Relaxed structures from a DFT study of a free-standing (100) film of 6 cation layers cut from rutile (P42/mnm) SnO2; 2×1 cell, with 2 × (O replaced by NH) on each face per 30 Å² cell

They can include metastable forms, forms that only their symmetry keeps from distorting, and reference structures, such as a clean host or a free molecule. Many lattices were held, and may come from another functional. Learned potentials proposed many of the starting structures, and made any amorphous part.

A film (4 H, 4 N, 20 O and 12 Sn atoms), relaxed in r2SCAN+rVV10:
40
Lattice="6.4011 0 0 0 4.7479 0 0 0 30.1" pbc="T T F"
H 1.617 3.781 7.023
N 1.617 3.739 8.038
O 4.818 4.248 8.023
H 1.618 2.748 8.334
Sn 3.239 0.034 9.155
Sn 6.397 0.034 9.156
N 1.618 1.219 9.647
O 4.818 1.113 9.996
O 3.244 3.411 10.628
O 6.392 3.412 10.63
Sn 1.618 2.363 11.419
Sn 4.817 2.412 11.536
O 0.029 1.439 12.372
O 3.206 1.438 12.376
O 1.619 3.807 12.935
O 4.817 3.822 12.99
Sn 0.028 0.012 13.856
Sn 3.207 0.011 13.864
O 1.614 0.949 14.772
O 4.821 0.962 14.752
O 0.021 3.323 15.328
O 3.214 3.336 15.348
Sn 1.606 2.386 16.244
Sn 4.829 2.385 16.236
O 3.219 1.448 17.11
O 0.016 1.434 17.165
O 1.605 3.813 17.728
O 4.83 3.813 17.724
Sn 3.219 0.039 18.564
Sn 0.017 4.737 18.681
O 1.644 1.038 19.471
O 4.792 1.037 19.472
O 3.218 3.487 20.103
N 0.017 3.593 20.453
Sn 1.639 2.408 20.944
Sn 4.797 2.408 20.945
H 0.018 0.375 21.766
N 0.018 1.366 22.062
O 3.218 1.878 22.078
H 0.018 1.408 23.077

A film (4 H, 4 N, 20 O and 12 Sn atoms), relaxed in r2SCAN+rVV10:
40
Lattice="6.4011 0 0 0 4.7479 0 0 0 29.8" pbc="T T F"
H 4.806 3.77 6.977
N 4.805 3.727 7.992
O 1.604 4.232 7.977
H 4.805 2.736 8.287
Sn 0.025 0.021 9.109
Sn 3.184 0.021 9.108
N 4.805 1.207 9.6
O 1.604 1.104 9.945
O 0.03 3.402 10.586
O 3.178 3.401 10.584
Sn 4.805 2.35 11.371
Sn 1.604 2.4 11.489
O 3.216 1.424 12.324
O 6.393 1.424 12.322
O 1.606 3.806 12.947
O 4.803 3.792 12.891
Sn 3.216 0.002 13.813
Sn 6.394 0 13.81
O 4.807 0.945 14.715
O 1.602 0.958 14.695
O 0 3.322 15.293
O 3.208 3.332 15.304
Sn 1.603 2.373 16.186
Sn 4.806 2.374 16.195
O 0.005 1.421 17.08
O 3.203 1.409 17.059
O 1.59 3.785 17.692
O 4.819 3.785 17.697
Sn 0.005 0.015 18.577
Sn 3.204 0.001 18.562
O 1.622 1.053 19.391
O 4.787 1.054 19.389
O 3.204 3.443 20.109
N 0.004 3.647 20.415
Sn 1.598 2.316 20.98
Sn 4.81 2.316 20.979
H 0.004 4.457 21.079
O 0.004 1.372 21.829
N 3.205 1.959 22.183
H 3.205 1.171 22.823

A film (4 H, 4 N, 20 O and 12 Sn atoms), relaxed in r2SCAN+rVV10:
40
Lattice="6.4011 0 0 0 4.7479 0 0 0 30" pbc="T T F"
H 1.596 3.639 7.017
O 4.798 4.101 7.91
N 1.597 3.764 8.025
H 1.597 2.009 8.934
Sn 3.215 4.68 8.981
Sn 6.38 4.68 8.982
N 1.597 1.227 9.627
O 4.797 1.084 9.825
O 3.209 3.426 10.569
O 6.386 3.427 10.571
Sn 1.598 2.382 11.408
Sn 4.797 2.383 11.397
O 3.196 1.421 12.288
O 6.399 1.421 12.283
O 1.598 3.801 12.886
O 4.796 3.79 12.901
Sn 3.199 0.001 13.783
Sn 6.396 0.001 13.774
O 1.593 0.949 14.673
O 4.801 0.951 14.675
O 6.399 3.316 15.247
O 3.196 3.33 15.268
Sn 1.586 2.374 16.154
Sn 4.809 2.377 16.153
O 3.198 1.435 17.019
O 6.397 1.421 17.075
O 1.585 3.801 17.638
O 4.81 3.801 17.637
Sn 3.197 0.027 18.474
Sn 6.398 4.725 18.591
O 1.623 1.027 19.379
O 4.771 1.028 19.378
O 3.197 3.475 20.012
N 6.398 3.582 20.362
Sn 1.618 2.396 20.853
Sn 4.777 2.396 20.853
H 6.398 0.362 21.67
N 6.398 1.353 21.968
O 3.197 1.864 21.986
H 6.398 1.393 22.983
